Relaxed structures: Pm-3m ZrIr3(100) on P6/mmm YSi2(10-10)

1 cell of ZrIr3(100) on 1 of YSi2(10-10), with [001] along [0001]; the film is strained by +3.1% and +0.8% in the plane and −1.5% along its normal. The learned potential PET-MAD placed the film on the substrate, for up to three pairs of terminations. DFT then relaxed up to 6 Å on each side of the interface, with the rest of the substrate held and the rest of the film rigid, and the same atoms of each slab alone.

The interface (9 Ir, 8 Si, 4 Y and 3 Zr atoms), relaxed in r2SCAN+rVV10:
24
Lattice="3.9753 0 0 0 4.0667 0 0 0 38.4" pbc="T T F"
Si 1.988 4.065 7.337
Y 0.001 2.034 8.422
Si 1.989 4.065 9.614
Si 1.989 2.03 10.816
Y 3.974 4.066 12.017
Si 1.988 2.033 13.132
Si 1.988 0 14.306
Y 3.975 2.037 15.421
Si 1.985 0.012 16.593
Si 1.99 2.05 17.721
Y 0.001 0.019 18.959
Si 1.988 2.053 20.095
Ir 1.988 0.02 21.297
Ir 0.001 2.053 21.323
Zr 0.001 0.02 23.279
Ir 1.988 2.053 23.279
Ir 1.988 0.019 25.21
Ir 0.001 2.053 25.216
Zr 3.974 0.021 27.111
Ir 1.989 2.052 27.156
Ir 1.991 0.019 29.109
Ir 0.006 2.05 29.116
Zr 0.004 0.021 31.005
Ir 1.994 2.049 30.962

The strained slab of Pm-3m ZrIr3(100) alone (9 Ir and 3 Zr atoms), relaxed in r2SCAN+rVV10:
12
Lattice="3.9753 0 0 0 4.0667 0 0 0 23.04" pbc="T T F"
Ir 1.988 0.015 6.727
Ir 3.973 2.062 6.72
Ir 1.987 2.055 8.531
Zr 3.975 0.024 8.571
Ir 1.986 0.022 10.526
Ir 3.974 2.056 10.525
Zr 3.972 0.023 12.409
Ir 1.987 2.055 12.454
Ir 1.989 0.022 14.408
Ir 0.004 2.053 14.414
Zr 0.002 0.023 16.303
Ir 1.992 2.051 16.26
